Relaxed surfaces of ZnOsO4 (Cmmm)

Miller indices refer to the conventional cell with roughly a = 6.4 Å, b = 6.5 Å, c = 3.1 Å. A slab's termination, or an adsorbate's site, needn't be the most stable one. Unless it was free, the lattice is the bulk crystal's, which may come from another functional.

A (010) slab (12 O, 3 Os and 3 Zn atoms), relaxed in r2SCAN:
18
Lattice="3.1505 0 0 0 6.4026 0 0 0 23.2205" pbc="T T F"
O 0 0 7.156
Os 1.575 0 8.301
O 1.575 1.854 8.266
O 1.575 4.549 8.266
Zn 0 3.201 8.468
O 0 0 9.543
O 0 3.201 10.412
Zn 0 0 11.61
O 1.575 1.398 11.61
Os 1.575 3.201 11.61
O 1.575 5.005 11.61
O 0 3.201 12.809
O 0 0 13.678
Zn 0 3.201 14.753
Os 1.575 0 14.919
O 1.575 1.854 14.955
O 1.575 4.549 14.955
O 0 0 16.064

A (010) slab with H2O added as an adsorbate (2 H, 25 O, 6 Os and 6 Zn atoms), relaxed in r2SCAN with the first 22 atoms held:
39
Lattice="6.301 0 0 0 6.4026 0 0 0 23.2205" pbc="T T F"
O 0 0 5.906
O 3.151 0 5.906
O 1.575 1.854 7.016
O 4.726 1.854 7.016
O 1.575 4.549 7.016
O 4.726 4.549 7.016
Os 1.575 0 7.051
Os 4.726 0 7.051
Zn 0 3.201 7.218
Zn 3.151 3.201 7.218
O 0 0 8.293
O 3.151 0 8.293
O 0 3.201 9.162
O 3.151 3.201 9.162
Zn 0 0 10.36
Zn 3.151 0 10.36
O 1.575 1.398 10.36
O 4.726 1.398 10.36
Os 1.575 3.201 10.36
Os 4.726 3.201 10.36
O 1.575 5.005 10.36
O 4.726 5.005 10.36
O 3.146 3.204 11.549
O 0.004 3.192 11.582
O 0.013 0.003 12.412
O 3.133 6.376 12.385
Zn 3.148 3.516 13.453
Os 1.585 0.166 13.613
Os 4.706 0.159 13.629
O 1.678 1.937 13.63
O 4.637 1.93 13.556
Zn 6.296 3.464 13.566
O 1.568 4.678 13.74
O 4.73 4.681 13.663
O 6.286 0.173 14.815
O 3.163 6.393 14.782
H 6.255 1.811 15.536
O 6.196 2.797 15.571
H 0.641 3.099 16.1

A (010) slab with H2O added as an adsorbate (2 H, 25 O, 6 Os and 6 Zn atoms), relaxed in r2SCAN with the first 22 atoms held:
39
Lattice="6.301 0 0 0 6.4026 0 0 0 23.2205" pbc="T T F"
O 0 0 5.906
O 3.151 0 5.906
O 1.575 1.854 7.016
O 4.726 1.854 7.016
O 1.575 4.549 7.016
O 4.726 4.549 7.016
Os 1.575 0 7.051
Os 4.726 0 7.051
Zn 0 3.201 7.218
Zn 3.151 3.201 7.218
O 0 0 8.293
O 3.151 0 8.293
O 0 3.201 9.162
O 3.151 3.201 9.162
Zn 0 0 10.36
Zn 3.151 0 10.36
O 1.575 1.398 10.36
O 4.726 1.398 10.36
Os 1.575 3.201 10.36
Os 4.726 3.201 10.36
O 1.575 5.005 10.36
O 4.726 5.005 10.36
O 3.159 3.22 11.562
O 6.292 3.22 11.562
O 3.19 6.325 12.411
O 6.261 6.325 12.411
O 1.575 1.685 13.505
Zn 0.007 2.885 13.493
Zn 3.144 2.885 13.493
Os 4.726 6.204 13.639
O 4.726 1.725 13.73
O 1.575 4.411 13.67
Os 1.575 6.205 13.652
O 4.726 4.431 13.805
O 0.042 0.013 14.795
O 3.109 0.013 14.795
H 0.825 1.59 16.205
H 2.325 1.59 16.205
O 1.575 2.195 16.281
